Relaxed point defects in TiAl3 (Pm-3m)

Each is one defect in a periodic cell, named by the atoms that it adds and removes. Nearby atoms may have rearranged, and its site needn't be the most stable one. Unless it was free, the lattice is the bulk crystal's, which may come from another functional.

One interstitial He atom (Al48HeTi16), relaxed in r2SCAN with the lattice free:
65
Lattice="7.9347 0 7.934 0 7.9347 7.934 -15.8694 -15.8694 -15.8679" pbc="T T T"
He -13.883 -13.886 -13.882
Ti -11.9 -11.902 -7.938
Al -9.916 -9.918 -7.936
Al -7.943 -9.901 -5.953
Al -9.899 -7.945 -5.953
Ti -7.914 -11.92 -3.987
Al -9.916 -9.918 -3.972
Al -5.949 -9.901 -3.96
Ti -11.918 -7.917 -3.987
Ti -7.932 -7.934 -3.97
Al -9.899 -5.951 -3.96
Al -5.949 -5.951 -3.974
Al -7.931 -9.918 -1.987
Al -3.966 -9.918 -1.987
Al -9.915 -7.933 -1.987
Al -5.949 -7.945 -2.003
Al -7.942 -5.951 -2.003
Al -3.955 -5.951 -2.003
Al -9.915 -3.969 -1.987
Al -5.949 -3.957 -2.003
Al -5.949 -5.951 -0.151
Ti -7.914 -7.916 0.016
Ti -3.983 -7.916 0.016
Al -1.965 -5.951 -0.014
Ti -7.914 -3.986 0.016
Ti -3.983 -3.986 0.016
Al -5.949 -1.967 -0.014
Al -1.981 -1.984 -0.002
Al -3.814 -5.951 1.981
Al 0.005 -5.951 1.979
Al -1.964 -3.957 1.98
Al -5.949 -3.817 1.981
Al -3.954 -1.967 1.98
Al -0.008 -2.001 1.98
Al -5.949 0.003 1.979
Al -1.998 -0.011 1.98
Ti -3.983 -3.985 3.947
Ti 0.02 0.018 3.947
Ti 0.003 -3.968 3.964
Al -1.981 -1.984 3.962
Al 1.986 -2.001 3.974
Ti -3.965 0.001 3.964
Al -1.998 1.984 3.974
Al 1.986 1.984 4.116
Al 0.004 -1.984 5.947
Al 3.968 -1.984 5.947
Al -1.982 0.001 5.947
Al -1.982 3.966 5.947
Al 1.986 -0.011 5.964
Al -0.009 1.984 5.964
Al 3.981 1.984 5.964
Al 1.986 3.979 5.964
Ti 0.003 0 7.93
Ti 3.97 0 7.93
Al 1.986 1.984 7.934
Al 5.937 1.984 7.92
Ti 0.003 3.967 7.93
Al 1.986 5.935 7.92
Al 3.967 1.984 9.913
Al 7.786 1.984 9.915
Al 1.986 3.964 9.913
Al 5.936 3.978 9.914
Al 3.98 5.934 9.914
Al 1.986 7.784 9.915
Ti 3.969 3.967 11.897
